Relaxed structures: In0.25Ga0.75As0.1875Sb0.8125/In0.3125Al0.6875As on In0.625Al0.375As(001)

Each layer is strained to the substrate's lattice, and an alloy is one quasirandom cell.

A superlattice of the two layers (Al15As28Ga17In16Sb20), relaxed in r2SCAN:
96
Lattice="8.3835 0 0 0 8.3835 0 0 0 35.9102" pbc="T T T"
Ga 0.025 4.239 0.75
Ga 4.165 4.227 0.803
In 0.111 8.334 0.768
Ga 4.077 8.33 0.853
Sb 2.077 4.289 2.344
Sb 6.304 4.251 2.312
Sb 6.222 8.329 2.332
As 2.164 8.27 2.383
In 2.09 2.009 3.898
Ga 6.286 6.301 3.928
Ga 2.109 6.364 3.917
In 6.309 2.09 4.035
Sb 0.002 6.33 5.489
Sb 4.2 6.313 5.492
Sb 4.151 2.062 5.712
Sb 0.054 2.061 5.768
Ga 4.204 4.249 7.081
Ga 8.369 4.285 7.131
Ga 0.075 8.288 7.242
Ga 4.126 8.312 7.194
Sb 2.125 4.321 8.61
As 2.123 8.235 8.621
Sb 6.253 4.233 8.706
Sb 6.269 8.348 8.72
In 2.102 2.001 10.098
Ga 6.261 2.092 10.234
Ga 2.2 6.367 10.213
Ga 6.172 6.302 10.323
Sb 0.026 6.293 11.683
As 4.152 6.337 11.741
Sb 8.328 2.136 11.804
Sb 4.226 2.061 11.856
Ga 4.174 4.336 13.181
Ga 0.003 4.263 13.282
Ga 4.142 8.248 13.327
In 0.065 8.353 13.509
Sb 2.122 4.279 14.785
Sb 6.252 4.329 14.786
As 2.258 8.279 14.913
Sb 6.139 8.277 15.004
In 2.197 2.034 16.417
Ga 2.154 6.336 16.394
In 6.197 2.181 16.522
Ga 6.238 6.231 16.577
Sb 0.059 6.301 17.949
Sb 0.034 2.074 18.12
Sb 4.13 6.169 18.109
Sb 4.156 2.204 18.349
In 0.072 4.243 19.799
In 0.036 8.321 19.834
Al 4.135 4.262 19.93
In 4.163 8.307 19.854
As 6.229 4.322 21.23
As 6.299 8.27 21.339
As 2.167 4.218 21.413
As 2.093 8.371 21.463
In 6.285 2.127 22.698
Al 6.289 6.271 22.719
Al 2.107 2.106 22.754
Al 2.102 6.287 22.781
As 4.221 6.286 24.086
As 8.361 6.276 24.084
As 0.088 2.104 24.17
As 4.11 2.099 24.18
Al 4.201 4.219 25.455
Al 8.379 4.216 25.459
Al 4.204 8.357 25.455
Al 8.376 8.357 25.461
As 2.099 4.298 26.74
As 6.278 0.003 26.83
As 6.289 4.187 26.81
As 2.108 8.278 26.76
In 2.114 2.108 28.184
Al 6.275 2.107 28.182
Al 2.11 6.274 28.174
Al 6.277 6.275 28.169
As 4.187 6.196 29.526
As 0.008 6.283 29.461
As 8.282 2.093 29.577
As 4.299 2.183 29.643
Al 4.205 4.223 31.016
In 8.375 4.224 31.077
In 0.005 8.344 31.07
In 4.192 8.347 31.052
As 2.227 4.186 32.493
As 6.159 4.298 32.494
As 2.105 0.006 32.638
As 6.283 8.275 32.597
Al 2.137 2.14 33.91
Al 2.136 6.244 33.879
In 6.236 2.116 33.97
Al 6.242 6.262 33.951
As 0.021 6.179 35.16
As 0.119 2.201 35.298
As 4.159 6.288 35.315
As 4.059 2.081 35.447
